Relaxed structures from a DFT study of an adatom of Pt on free-standing monolayer arsenene (buckled honeycomb)

They can include metastable forms and reference structures, such as a clean host or a free molecule. Learned potentials proposed many of the starting structures, and made any amorphous part.

A slab (As72Pt, charge -1, net moment 1 μB), relaxed in HSE06:
73
Lattice="21.3954 0 0 -10.6977 18.5289 0 0 0 17" pbc="T T F"
As -1.78 3.341 6.805
As -3.654 6.361 7.016
As 0.094 6.361 7.015
As 1.852 3.025 7.315
As 15.983 3.025 7.319
As -1.78 9.448 7.304
As 3.626 6.197 7.394
As 14.21 6.196 7.397
As -0.025 0.234 7.468
As 17.86 0.234 7.469
As -5.439 9.422 7.495
As 1.879 9.422 7.494
As 5.364 3.05 7.613
As 12.472 3.05 7.617
As 8.918 3.049 7.72
As 7.163 6.167 7.725
As 10.674 6.167 7.726
As -3.611 12.478 7.721
As 0.052 12.478 7.721
As 5.402 9.268 7.848
As 12.434 9.268 7.849
As -7.186 18.466 7.834
As -3.586 18.511 7.824
As 0.027 18.512 7.827
As 3.627 18.466 7.838
As -1.779 15.495 7.865
As 3.698 12.432 8.017
As 14.138 12.432 8.016
As -5.451 15.473 7.978
As 1.891 15.474 7.98
As 8.918 9.269 8.132
As -0.055 4.269 8.301
As 17.891 4.269 8.302
As -1.78 7.233 8.388
As 5.57 15.461 8.353
As 12.265 15.461 8.352
As 7.206 12.241 8.517
As 10.629 12.241 8.517
As 19.616 1.617 8.589
As 1.744 7.234 8.62
As 16.092 7.234 8.622
As 3.483 4.163 8.77
As 14.353 4.163 8.774
As -3.542 10.278 8.832
As -0.018 10.278 8.831
Pt 8.918 17.659 8.832
As 1.673 1.171 8.948
As 8.918 14.858 8.911
As 16.163 1.171 8.952
As 7.098 4.083 9.035
As 10.737 4.083 9.037
As 5.256 7.103 8.993
As 12.579 7.103 8.995
As 8.917 1.04 9.146
As 5.299 1.082 9.103
As 12.537 1.082 9.107
As 3.526 10.239 9.135
As 14.31 10.239 9.136
As -1.78 13.377 9.123
As 8.918 7.065 9.215
As -3.58 16.498 9.246
As 0.02 16.497 9.247
As -5.336 13.368 9.262
As 1.776 13.367 9.263
As -7.168 16.558 9.409
As 3.608 16.557 9.412
As 7.016 10.026 9.535
As 10.82 10.026 9.536
As 5.301 13.364 9.656
As 12.535 13.365 9.655
As 7.25 16.244 10.006
As 10.586 16.244 10.005
As 8.918 12.778 10.195

A slab (As72Pt, charge -2), relaxed in r2SCAN+rVV10:
73
Lattice="21.371 0 0 -10.6855 18.5078 0 0 0 17" pbc="T T F"
As -1.78 3.637 6.499
As 17.925 0.069 6.981
As 21.26 0.069 6.983
As 1.839 3.04 7.118
As 15.973 3.04 7.118
As -3.683 6.435 7.115
As 0.123 6.435 7.115
As -1.78 9.444 7.53
As 5.353 3.072 7.566
As 12.459 3.071 7.566
As 3.616 6.221 7.554
As 14.196 6.221 7.554
As -7.181 18.379 7.647
As 3.622 18.379 7.647
As 8.906 3.064 7.724
As 1.896 9.42 7.768
As 15.915 9.42 7.767
As -3.59 18.468 7.761
As 0.031 18.468 7.761
As 19.592 1.555 7.916
As 7.154 6.195 7.919
As 10.658 6.195 7.919
As -3.617 12.434 7.918
As 0.058 12.434 7.918
As -1.779 15.443 7.908
As -5.454 15.403 8.016
As 1.896 15.403 8.017
As -0.083 4.227 8.169
As 17.894 4.227 8.169
As 5.395 9.254 8.175
As 12.416 9.254 8.175
As 3.716 12.392 8.265
As 14.095 12.392 8.264
As 5.609 15.41 8.433
As 12.203 15.411 8.432
As -1.78 7.191 8.522
As 8.906 9.266 8.473
Pt 8.907 17.482 8.502
As 1.519 1.046 8.57
As 16.295 1.046 8.568
As 3.41 4.065 8.733
As 14.402 4.066 8.733
As 1.731 7.203 8.819
As 16.08 7.203 8.819
As 7.209 12.23 8.83
As 10.602 12.23 8.83
As 5.231 1.054 8.984
As 12.581 1.054 8.984
As 8.906 1.014 9.091
As 7.069 4.023 9.079
As 10.743 4.023 9.079
As -3.532 10.261 9.076
As -0.027 10.261 9.076
As 8.906 14.901 9.086
As 5.23 7.037 9.227
As 12.581 7.037 9.227
As -3.59 16.496 9.239
As 0.031 16.496 9.239
As -1.78 13.392 9.274
As 3.51 10.234 9.441
As 14.301 10.235 9.441
As -5.333 13.384 9.432
As 1.773 13.384 9.432
As -7.18 16.585 9.354
As 3.622 16.585 9.355
As 8.906 7.012 9.465
As 7.003 10.021 9.88
As 10.808 10.021 9.88
As 5.287 13.415 9.882
As 12.524 13.415 9.882
As 7.238 16.386 10.022
As 10.575 16.386 10.022
As 8.905 12.817 10.501

A slab (As72Pt), relaxed in r2SCAN+rVV10:
73
Lattice="21.371 0 0 -10.6855 18.5078 0 0 0 17" pbc="T T F"
As 19.349 1 6.754
As -1.983 3.435 7.299
As 6.643 18.322 7.542
As -10.203 18.303 7.636
As 8.907 15.363 7.948
As 15.838 3.128 7.961
As 17.739 6.245 8.09
As 0.048 6.158 8.2
As -8.843 15.38 8.246
As 5.268 15.355 8.236
As 14.105 -0.002 8.316
As -1.77 9.279 8.325
As 3.704 0.041 8.382
Pt -0.381 1.947 8.35
As 2.065 3.226 8.445
As 14.171 6.196 8.388
As 16.004 9.276 8.378
As -7.112 12.337 8.431
As 7.094 12.296 8.403
As 10.696 12.316 8.377
As 12.376 3.088 8.541
As 1.812 9.23 8.493
As 12.441 9.257 8.519
As 0.004 12.338 8.494
As 3.544 12.307 8.499
As -3.551 12.353 8.463
As -5.288 15.433 8.481
As 1.743 15.414 8.503
As 5.357 9.224 8.647
As 8.894 9.229 8.622
As -1.77 15.433 8.589
As 7.154 0.025 8.7
As 10.643 0.01 8.654
As 3.631 6.13 8.729
As 10.645 6.168 8.69
As 5.421 3.131 8.837
As 8.904 3.103 8.811
As 7.129 6.158 8.838
As 17.822 3.994 9.125
As 7.178 16.587 9.224
As 16.112 1.063 9.286
As 10.607 16.556 9.291
As -1.814 7.115 9.525
As 1.744 0.981 9.586
As 0.029 4.094 9.562
As 8.896 13.502 9.592
As 14.329 4.084 9.664
As 16.059 7.159 9.655
As -3.554 10.24 9.75
As 12.45 13.407 9.733
As -7.17 16.467 9.711
As 3.624 16.474 9.713
As 1.663 7.146 9.826
As -0.027 10.236 9.8
As 14.27 10.291 9.818
As -5.352 13.359 9.83
As 5.362 13.408 9.766
As 12.513 1.027 9.904
As 12.515 7.215 9.914
As 3.532 10.285 9.928
As 7.137 10.358 9.939
As 10.694 10.354 9.885
As -1.782 13.328 9.886
As 1.785 13.357 9.876
As 5.306 0.972 10.037
As -3.573 16.414 9.97
As 0.027 16.425 9.968
As 8.923 1.003 10.121
As 10.755 4.124 10.08
As 5.328 7.251 10.137
As 8.94 7.255 10.111
As 3.598 4.115 10.17
As 7.18 4.122 10.246

A slab (As72Pt), relaxed in HSE06:
73
Lattice="21.3954 0 0 -10.6977 18.5289 0 0 0 17" pbc="T T F"
As 19.376 1.007 6.756
As -1.974 3.436 7.316
As 6.654 18.34 7.526
As -10.227 18.327 7.638
As 15.857 3.131 7.942
As 8.918 15.378 7.939
As 17.758 6.246 8.071
As 0.047 6.161 8.187
As -8.861 15.401 8.224
As 5.275 15.371 8.214
As -1.774 9.285 8.294
As 16.018 9.283 8.341
As 3.423 18.527 8.287
As 3.693 0.045 8.363
Pt -0.384 1.941 8.373
As 14.183 6.203 8.363
As -7.125 12.35 8.392
As 7.102 12.307 8.391
As 10.704 12.328 8.357
As -3.559 12.365 8.418
As -5.3 15.452 8.441
As 12.388 3.092 8.516
As 2.083 3.239 8.476
As 1.815 9.235 8.48
As 12.45 9.265 8.493
As 0.003 12.349 8.457
As 3.548 12.315 8.478
As 1.744 15.431 8.468
As -1.776 15.451 8.545
As 10.651 0.012 8.621
As 5.362 9.23 8.646
As 8.901 9.236 8.615
As 7.155 0.029 8.67
As 3.636 6.13 8.746
As 10.651 6.174 8.677
As 5.422 3.142 8.847
As 8.91 3.109 8.797
As 7.133 6.163 8.846
As 17.832 4.002 9.116
As 7.182 16.602 9.203
As 16.125 1.06 9.259
As 10.619 16.568 9.281
As -1.82 7.124 9.499
As 1.748 0.984 9.587
As 0.032 4.105 9.558
As 14.341 4.089 9.635
As 16.072 7.171 9.622
As 8.906 13.513 9.574
As -3.562 10.254 9.705
As 5.364 13.423 9.741
As 12.466 13.419 9.699
As -7.179 16.484 9.677
As 3.622 16.491 9.678
As 1.655 7.154 9.816
As -0.034 10.249 9.765
As 14.285 10.304 9.777
As -1.79 13.344 9.836
As -5.36 13.374 9.78
As 1.78 13.373 9.838
As 12.523 1.026 9.867
As 12.528 7.224 9.887
As 3.532 10.298 9.911
As 7.144 10.37 9.927
As 10.708 10.364 9.862
As -3.58 16.43 9.923
As 0.021 16.442 9.922
As 5.307 0.965 10.014
As 8.929 1 10.088
As 10.768 4.126 10.057
As 5.334 7.263 10.141
As 8.952 7.263 10.102
As 3.61 4.123 10.195
As 7.194 4.122 10.244

A slab (As72Pt, charge +2), relaxed in HSE06:
73
Lattice="21.3954 0 0 -10.6977 18.5289 0 0 0 17" pbc="T T F"
As 10.698 18.31 6.909
As -1.826 3.297 7.313
As 1.829 3.298 7.311
As 0.002 6.368 7.642
As -3.571 6.236 7.741
As 3.574 6.237 7.739
As -8.803 15.371 7.696
As 8.806 15.372 7.697
As 5.399 3.042 7.835
As 16 3.042 7.838
As 7.134 6.174 7.834
As 14.265 6.174 7.835
As 8.9 9.263 7.832
As 12.499 9.263 7.833
As 10.699 12.331 7.767
As 10.7 6.155 7.858
As -5.324 9.296 7.915
As 5.327 9.296 7.914
As 1.789 9.355 7.95
As -7.085 12.346 7.924
As 7.088 12.346 7.923
As -6.978 18.443 7.949
As 8.924 3.057 7.97
As 12.476 3.057 7.971
As -1.786 9.355 7.95
As 6.981 18.443 7.952
As -3.539 12.393 8.107
As 3.543 12.393 8.107
As -5.278 15.441 8.081
As 5.281 15.442 8.082
As -3.563 18.484 8.127
As 3.567 18.484 8.128
As 0.002 12.409 8.167
As -1.771 15.456 8.246
As 1.775 15.456 8.247
As 0.002 18.495 8.156
As 1.549 1.08 8.322
As 19.85 1.08 8.325
As 0.002 4.141 8.75
As 10.7 16.598 8.728
As 3.478 4.096 8.988
As 17.921 4.096 8.99
As -1.774 7.193 9.149
As 1.778 7.193 9.148
As 5.337 7.18 9.2
As 8.915 7.209 9.209
As 12.484 7.209 9.21
As 16.062 7.18 9.201
As 10.699 10.299 9.179
As 8.959 13.389 9.168
As 12.439 13.39 9.168
As 7.104 4.147 9.251
As 14.295 4.147 9.253
As 10.699 4.151 9.307
As 7.156 10.27 9.268
As 14.243 10.27 9.268
As -7.223 16.416 9.295
As 7.226 16.415 9.297
As 5.311 1.111 9.386
As 16.088 1.11 9.389
As -3.583 10.273 9.379
As 0.002 10.266 9.403
As 3.586 10.273 9.378
As -5.396 13.365 9.421
As 5.4 13.365 9.421
As 8.905 1.084 9.459
As 12.494 1.084 9.46
As -1.797 13.369 9.573
As 1.801 13.369 9.573
As -3.6 16.483 9.572
As 0.002 16.505 9.623
As 3.603 16.483 9.573
Pt 0.004 1.266 10.091

A slab (As72Pt, charge +1, net moment 1 μB), relaxed in HSE06:
73
Lattice="21.3954 0 0 -10.6977 18.5289 0 0 0 17" pbc="T T F"
As 7.13 6.153 6.996
As 10.714 6.15 7.001
As 5.325 9.251 7.013
As 8.919 9.266 7.021
As 8.922 3.047 7.084
As 12.509 3.046 7.116
As 14.291 6.15 7.077
As 3.554 6.167 7.059
As -5.334 9.27 7.126
As 1.761 9.279 7.091
As 12.496 9.265 7.062
As 5.342 3.048 7.159
As -3.551 6.17 7.168
As -0.012 6.169 7.186
As -1.789 9.273 7.153
As 7.093 12.337 7.171
As -7.122 12.372 7.234
As -3.582 12.383 7.239
As -0.014 12.372 7.2
As 3.56 12.388 7.182
As 0.003 18.499 7.195
As 16.091 3.036 7.253
As 1.777 3.101 7.285
As 10.689 12.384 7.265
As -1.803 15.438 7.269
As 1.803 15.437 7.268
As -3.582 18.497 7.261
As 3.582 18.489 7.293
As -1.736 3.104 7.388
As -5.419 15.472 7.435
As 5.416 15.464 7.445
As -7.157 18.498 7.492
As 7.156 18.468 7.553
As 8.96 15.41 7.735
As 12.414 15.535 7.744
As 0.019 0.054 7.765
As 7.157 4.137 8.431
As 10.702 4.122 8.419
As 5.362 7.195 8.378
As 8.92 7.182 8.354
As 12.47 7.181 8.399
As 7.106 10.209 8.416
As 3.576 10.26 8.446
As 8.93 1.047 8.543
As 14.248 4.125 8.502
As 3.611 4.178 8.521
As -1.791 7.225 8.542
As 1.814 7.225 8.468
As 16.022 7.202 8.489
As 10.691 10.213 8.463
As 14.247 10.243 8.502
As -3.577 10.275 8.539
As 0.006 10.279 8.517
As 12.454 1.039 8.564
As 17.803 4.173 8.634
As 5.338 13.294 8.635
As -1.782 13.365 8.615
As 1.774 13.351 8.594
As -0.002 16.473 8.611
As 15.971 1.042 8.726
As 5.407 1.078 8.662
As 0.049 4.19 8.678
As 8.825 13.144 8.712
As 12.5 13.228 8.727
As -5.358 13.329 8.679
As -3.542 16.479 8.693
As 3.533 16.459 8.71
As 1.884 1.192 8.87
As 19.428 1.183 8.958
As 7.101 16.443 8.994
As -7.074 16.499 8.973
As 10.669 15.811 9.451
Pt 10.21 18.02 10.004

A slab (As72Pt, charge +1, net moment 1 μB), relaxed in HSE06:
73
Lattice="21.3954 0 0 -10.6977 18.5289 0 0 0 17" pbc="T T F"
As 10.697 18.394 6.915
As -1.829 3.252 7.246
As 1.829 3.252 7.245
As 0 6.318 7.55
As -8.832 15.386 7.514
As 8.832 15.386 7.514
As -3.583 6.236 7.645
As 3.583 6.236 7.645
As 10.698 12.328 7.639
As -6.987 18.464 7.648
As 6.987 18.464 7.649
As 5.398 3.071 7.684
As 15.997 3.071 7.686
As 8.903 9.262 7.746
As 12.492 9.262 7.746
As 7.139 6.183 7.752
As 10.698 6.166 7.789
As 14.257 6.183 7.753
As -5.334 9.291 7.799
As -1.786 9.33 7.813
As 1.786 9.33 7.813
As 5.334 9.291 7.799
As -7.093 12.348 7.765
As 7.093 12.348 7.765
As 8.927 3.072 7.86
As 12.469 3.072 7.861
As -3.542 12.379 7.92
As 3.542 12.379 7.92
As -5.289 15.436 7.852
As 5.289 15.436 7.854
As -3.541 18.509 7.915
As 3.541 18.509 7.917
As 0 12.392 7.976
As -1.768 15.452 8.023
As 1.769 15.452 8.023
As 0 18.515 7.99
As 1.606 1.071 8.347
As 19.789 1.071 8.348
As 10.698 16.583 8.619
As 0 4.087 8.678
As 3.491 4.094 8.88
As 17.904 4.094 8.881
As -1.771 7.184 9.035
As 1.771 7.183 9.035
As 8.949 13.416 9.003
As 12.446 13.416 9.003
As -7.206 16.455 9.047
As 7.206 16.455 9.048
As 5.301 1.075 9.146
As 16.094 1.075 9.147
As 7.094 4.137 9.136
As 14.301 4.137 9.137
As 5.334 7.191 9.106
As 8.91 7.217 9.134
As 12.485 7.217 9.134
As 16.062 7.191 9.106
As 7.148 10.296 9.145
As 10.698 10.317 9.078
As 14.247 10.297 9.144
As 10.698 4.146 9.213
As -3.575 10.282 9.226
As 0 10.27 9.244
As 3.575 10.282 9.226
As -5.386 13.383 9.224
As 5.387 13.383 9.225
As 8.898 1.065 9.302
As 12.498 1.065 9.303
As -3.602 16.483 9.327
As 3.602 16.483 9.328
As -1.797 13.375 9.361
As 1.797 13.375 9.362
As 0 16.49 9.407
Pt 0.001 1.314 10.085

A slab (As72Pt), relaxed in HSE06:
73
Lattice="21.3954 0 0 -10.6977 18.5289 0 0 0 17" pbc="T T F"
As 8.905 3.094 6.995
As 10.691 6.18 7.029
As 12.473 9.267 7.039
As -3.53 12.311 7.019
As 14.273 12.319 7.02
As -5.339 15.423 7.003
As -1.739 15.407 6.987
As -3.572 18.527 6.962
As 0.007 18.517 7.001
As 5.299 3.102 7.149
As 12.513 3.08 7.099
As 7.102 6.187 7.112
As 14.284 6.152 7.123
As -5.323 9.222 7.063
As 8.894 9.283 7.119
As 0.044 12.313 7.144
As 3.54 0.004 7.176
As -1.738 9.192 7.216
As 5.341 9.265 7.226
As 10.672 12.389 7.173
As -8.869 15.409 7.201
As 1.857 15.419 7.181
As -3.539 6.129 7.328
As 3.537 6.162 7.312
As 1.791 9.223 7.281
As 3.598 12.358 7.273
As 7.118 12.374 7.297
As 3.565 18.514 7.274
As 16.094 3.053 7.465
As -0.003 6.069 7.515
As 5.428 15.49 7.492
As 8.862 15.495 7.487
As 1.725 3.082 7.558
As 21.362 0.043 7.815
As 17.835 0.1 7.907
As 19.622 2.981 7.938
As 8.901 1.014 8.33
As -3.53 16.461 8.321
As 5.414 0.99 8.429
As 7.162 4.097 8.429
As 10.675 4.115 8.382
As 8.931 7.192 8.435
As 12.461 7.212 8.408
As -3.576 10.294 8.445
As 14.28 10.275 8.391
As -5.321 13.357 8.358
As -1.788 13.383 8.403
As -0.019 16.475 8.396
As 12.383 1.026 8.468
As 16.008 7.239 8.519
As 10.717 10.278 8.456
As 12.559 13.31 8.483
As -7.036 16.437 8.48
As 14.185 4.155 8.573
As 5.388 7.198 8.576
As -0.006 10.304 8.58
As 3.578 10.285 8.62
As 7.153 10.262 8.573
As 1.76 13.377 8.565
As 3.653 4.118 8.693
As -1.819 7.233 8.72
As 1.815 7.221 8.733
As 5.345 13.346 8.718
As 8.934 13.327 8.671
As 10.817 16.277 8.748
As 3.503 16.482 8.683
As 1.996 0.985 8.836
As 15.796 1.039 8.879
As 17.735 4.239 8.907
As 7.156 16.428 9.029
As 0.08 4.15 9.082
As 18.986 1.35 9.715
Pt 9.936 18.277 10.038

A slab (As72Pt), relaxed in HSE06:
73
Lattice="21.3954 0 0 -10.6977 18.5289 0 0 0 17" pbc="T T F"
As 1.859 3.125 7.042
As 19.536 3.125 7.042
As 10.698 18.432 7.041
As 5.398 3.069 7.411
As 15.997 3.069 7.411
As -3.581 6.216 7.416
As 3.581 6.216 7.416
As 0 6.288 7.365
As -8.882 15.396 7.409
As 8.881 15.396 7.409
As -7.029 18.461 7.36
As 7.029 18.461 7.36
As 7.145 6.176 7.537
As 14.25 6.176 7.537
As 10.698 12.328 7.533
As 8.93 3.068 7.59
As 12.466 3.068 7.59
As 10.698 6.165 7.589
As -5.345 9.275 7.595
As -1.787 9.292 7.585
As 1.787 9.292 7.585
As 5.345 9.274 7.595
As 8.912 9.257 7.588
As 12.484 9.257 7.588
As -7.114 12.337 7.59
As 7.114 12.337 7.59
As -5.32 15.41 7.575
As 5.32 15.41 7.575
As -3.532 18.506 7.574
As 3.532 18.506 7.574
As -3.556 12.348 7.66
As 3.556 12.348 7.66
As 0 12.355 7.684
As -1.772 15.425 7.678
As 1.772 15.425 7.679
As 0 18.509 7.654
As 1.66 1.092 8.428
As 19.735 1.092 8.428
As 0 3.966 8.432
As 3.498 4.067 8.634
As 17.897 4.067 8.634
As 10.698 16.542 8.632
As 5.315 1.036 8.815
As 16.08 1.036 8.815
As -1.78 7.158 8.823
As 1.779 7.158 8.823
As -7.163 16.483 8.815
As 7.163 16.483 8.815
As 7.095 4.104 8.88
As 14.3 4.104 8.88
As 5.328 7.167 8.884
As 8.905 7.192 8.942
As 12.49 7.192 8.942
As 16.068 7.167 8.883
As 10.698 10.297 8.94
As 8.931 13.408 8.877
As 12.465 13.408 8.877
As 8.901 1.028 8.982
As 12.494 1.028 8.982
As 10.698 4.113 8.963
As -3.568 10.269 8.991
As 0 10.258 8.991
As 3.568 10.269 8.991
As 7.137 10.284 8.964
As 14.259 10.284 8.964
As -5.364 13.382 8.985
As 5.364 13.382 8.985
As -3.59 16.476 8.981
As 0 16.469 9.047
As 3.59 16.476 8.981
As -1.79 13.371 9.051
As 1.79 13.371 9.051
Pt 0 2.043 9.959

A slab (As72Pt), relaxed in HSE06:
73
Lattice="21.3954 0 0 -10.6977 18.5289 0 0 0 17" pbc="T T F"
As 7.119 0.007 6.966
As 8.899 3.103 7.006
As 10.685 6.188 7.041
As 12.468 9.273 7.046
As -3.535 12.315 7.026
As 14.268 12.324 7.02
As -5.344 15.431 7.001
As -1.745 15.414 6.992
As 0 18.526 7.012
As 12.507 3.089 7.118
As 7.095 6.196 7.122
As 14.278 6.158 7.145
As -5.328 9.226 7.08
As 8.886 9.29 7.122
As 3.533 0.014 7.174
As 5.292 3.112 7.157
As -1.745 9.197 7.235
As 5.333 9.272 7.235
As 0.038 12.319 7.154
As 10.665 12.398 7.166
As -8.873 15.418 7.193
As 1.85 15.427 7.19
As 3.529 6.17 7.327
As 1.784 9.23 7.297
As 3.591 12.365 7.281
As 7.109 12.382 7.297
As 3.554 18.522 7.287
As 17.85 6.135 7.354
As 16.086 3.062 7.486
As -0.011 6.078 7.535
As 5.419 15.499 7.499
As 8.852 15.507 7.477
As 1.717 3.093 7.567
As 21.355 0.056 7.811
As 17.823 0.109 7.909
As 19.616 2.989 7.956
As 8.892 1.022 8.339
As -3.538 16.468 8.323
As 5.405 0.998 8.433
As 7.155 4.106 8.438
As 10.667 4.124 8.397
As 8.923 7.202 8.443
As 12.452 7.222 8.422
As 14.272 10.285 8.398
As -5.329 13.365 8.358
As -1.796 13.392 8.41
As -0.027 16.482 8.404
As 12.373 1.033 8.483
As 16 7.248 8.542
As -3.584 10.304 8.459
As 10.71 10.29 8.456
As 12.552 13.32 8.477
As -7.042 16.445 8.475
As 14.176 4.162 8.595
As 5.381 7.207 8.587
As -0.013 10.313 8.596
As 3.573 10.294 8.632
As 7.147 10.272 8.577
As 1.754 13.385 8.575
As 3.647 4.125 8.704
As -1.825 7.241 8.744
As 8.928 13.34 8.663
As 5.34 13.354 8.724
As 10.811 16.286 8.734
As 3.496 16.489 8.693
As 1.989 0.991 8.837
As 1.809 7.23 8.75
As 15.788 1.042 8.893
As 17.729 4.242 8.931
As 7.156 16.437 9.029
As 0.076 4.155 9.099
As 18.977 1.349 9.722
Pt 9.932 18.28 10.034

A slab (As72Pt, charge -1, net moment 1 μB), relaxed in HSE06:
73
Lattice="21.3954 0 0 -10.6977 18.5289 0 0 0 17" pbc="T T F"
As -1.783 3.702 6.832
As -0.115 0.23 6.971
As 17.943 0.23 6.971
As 1.833 3.108 7.361
As 15.996 3.108 7.361
As -3.683 6.44 7.52
As 0.117 6.44 7.52
As -7.168 18.438 7.574
As 3.602 18.438 7.575
As -3.582 18.496 7.746
As 0.016 18.496 7.747
As 5.358 3.103 7.751
As 12.471 3.103 7.751
As -1.783 9.394 7.841
As 8.915 3.092 7.889
As 3.605 6.227 7.906
As 14.224 6.227 7.905
As -5.398 15.377 7.887
As -1.783 15.418 7.855
As 1.831 15.377 7.888
As -3.6 12.373 7.99
As 0.034 12.373 7.991
As 5.456 15.288 8.022
As 12.373 15.288 8.021
As 19.612 1.602 8.083
As 1.874 9.356 8.054
As 15.955 9.356 8.053
Pt 8.914 17.331 8.128
As 7.151 6.188 8.197
As 10.678 6.188 8.197
As 3.647 12.294 8.237
As 14.183 12.294 8.236
As 5.388 9.227 8.407
As 12.441 9.227 8.406
As 8.914 14.844 8.367
As -0.071 4.216 8.517
As 17.901 4.216 8.517
As 1.563 0.994 8.636
As 16.266 0.994 8.636
As 8.915 9.23 8.629
As 7.187 12.193 8.688
As 10.642 12.193 8.687
As -1.783 7.192 8.928
As 5.243 0.986 9.015
As 12.586 0.986 9.016
As 3.438 4.025 9.008
As 14.391 4.025 9.008
As 8.915 0.966 9.133
As -7.191 16.525 9.143
As 3.625 16.526 9.143
As 1.736 7.194 9.205
As 16.094 7.194 9.204
As -3.59 16.482 9.168
As 0.024 16.482 9.168
As 7.084 3.982 9.297
As 10.746 3.982 9.297
As -3.54 10.302 9.321
As -0.026 10.302 9.322
As -1.783 13.421 9.298
As -5.34 13.42 9.394
As 1.773 13.42 9.394
As 5.259 7.042 9.541
As 12.571 7.042 9.541
As 7.159 16.228 9.493
As 10.67 16.228 9.492
As 3.513 10.275 9.636
As 14.316 10.275 9.635
As 8.915 7.019 9.722
As 5.286 13.447 9.67
As 12.543 13.447 9.669
As 7.044 10.115 9.997
As 10.786 10.115 9.997
As 8.915 13.141 10.168

A slab (As72Pt, charge -1, net moment 1 μB), relaxed in HSE06:
73
Lattice="21.3954 0 0 -10.6977 18.5289 0 0 0 17" pbc="T T F"
As 8.929 3.068 7.096
As 7.133 6.178 7.11
As 10.709 6.17 7.108
As 16.037 9.242 7.134
As 0.022 18.509 7.149
As 5.329 3.062 7.224
As 12.532 3.053 7.209
As 14.286 6.13 7.184
As 3.559 6.15 7.207
As -1.769 9.215 7.169
As 1.784 9.242 7.183
As 5.357 9.268 7.177
As 8.922 9.303 7.231
As 12.463 9.283 7.19
As 0.019 12.345 7.179
As -3.587 12.362 7.162
As -1.787 15.425 7.164
As -3.58 18.512 7.187
As 17.844 6.106 7.289
As 3.612 12.393 7.325
As 14.221 12.375 7.285
As 1.859 15.431 7.312
As -0.018 6.055 7.394
As -5.45 15.46 7.381
As 1.764 3.075 7.543
As 7.135 12.375 7.484
As -7.137 18.496 7.536
As 3.606 18.495 7.464
As 16.117 2.996 7.559
As 10.664 12.433 7.57
As 0.137 0.055 7.8
As 5.486 15.501 7.763
As 19.641 2.884 7.982
As 12.331 15.545 7.979
As 17.883 0.033 8.211
As 8.983 15.443 8.215
As 8.932 1.022 8.481
As 7.17 4.12 8.473
As 10.693 4.111 8.47
As 5.366 7.196 8.505
As 8.924 7.176 8.484
As 12.479 7.186 8.494
As 16.037 7.218 8.539
As -3.571 10.276 8.486
As -0.006 10.279 8.528
As 14.284 10.256 8.54
As -1.786 13.364 8.518
As -0.02 16.468 8.539
As 12.403 1.02 8.607
As 14.222 4.142 8.65
As -1.807 7.223 8.63
As 1.81 7.213 8.593
As 7.1 10.206 8.634
As 3.566 10.254 8.562
As -5.331 13.329 8.62
As 1.747 13.348 8.628
As -3.531 16.466 8.573
As 5.463 1.054 8.655
As 3.658 4.175 8.663
As 10.715 10.22 8.664
As 17.786 4.236 8.907
As 5.313 13.298 8.873
As 12.579 13.263 8.907
As 3.487 16.46 8.859
As 1.961 1.112 9.007
As 0.094 4.174 9.001
As -7.019 16.499 8.991
As 15.83 1.048 9.067
As 8.839 13.162 9.081
As 7.07 16.42 9.455
As 19.11 1.388 9.879
As 10.773 15.835 9.879
Pt 10.013 18.119 9.904

A slab (As72Pt, charge -1, net moment 1 μB), relaxed in HSE06:
73
Lattice="21.3954 0 0 -10.6977 18.5289 0 0 0 17" pbc="T T F"
As 10.7 6.18 7.135
As -1.775 9.23 7.138
As 16.029 9.257 7.11
As -3.595 12.382 7.141
As 0.011 12.362 7.148
As 7.11 0.007 7.235
As 10.704 0.003 7.174
As 8.92 3.085 7.153
As 12.518 3.071 7.23
As 14.275 6.144 7.18
As 3.561 6.16 7.23
As 7.129 6.186 7.151
As 1.781 9.252 7.161
As 5.354 9.274 7.17
As 8.917 9.31 7.23
As 12.456 9.295 7.182
As -1.798 15.449 7.166
As 5.329 3.079 7.282
As 17.838 6.12 7.264
As 3.606 12.407 7.289
As 14.217 12.393 7.271
As 1.847 15.452 7.29
As -0.018 6.068 7.383
As 7.131 12.387 7.449
As -5.455 15.483 7.393
As 3.592 18.515 7.45
As 16.107 3.014 7.541
As 10.662 12.448 7.55
As 1.772 3.093 7.566
As -7.138 18.515 7.572
As 5.48 15.519 7.723
As 0.13 0.096 7.798
As 19.642 2.901 7.955
As 12.33 15.561 7.981
As 17.875 0.048 8.173
As 8.984 15.461 8.188
As 8.929 1.034 8.531
As 7.166 4.14 8.533
As 10.694 4.13 8.511
As 5.358 7.221 8.527
As 8.921 7.2 8.51
As 12.479 7.207 8.5
As 16.036 7.235 8.519
As -3.574 10.291 8.457
As -0.012 10.296 8.496
As 3.558 10.275 8.538
As 14.282 10.272 8.522
As -1.789 13.374 8.499
As -0.022 16.476 8.542
As 12.402 1.033 8.621
As -1.814 7.241 8.603
As 1.799 7.235 8.589
As 7.093 10.229 8.619
As -5.335 13.34 8.611
As 1.743 13.361 8.594
As -3.535 16.473 8.596
As 5.455 1.066 8.709
As 3.65 4.198 8.706
As 14.224 4.159 8.651
As 10.711 10.241 8.654
As 5.308 13.315 8.833
As 3.485 16.471 8.833
As 17.784 4.251 8.883
As 12.572 13.276 8.895
As 1.949 1.13 9.032
As 15.829 1.062 9.044
As 0.081 4.192 8.997
As 8.829 13.179 9.05
As -7.026 16.507 9.011
As 7.064 16.436 9.417
As 19.106 1.397 9.844
As 10.759 15.838 9.871
Pt 10.001 18.124 9.89
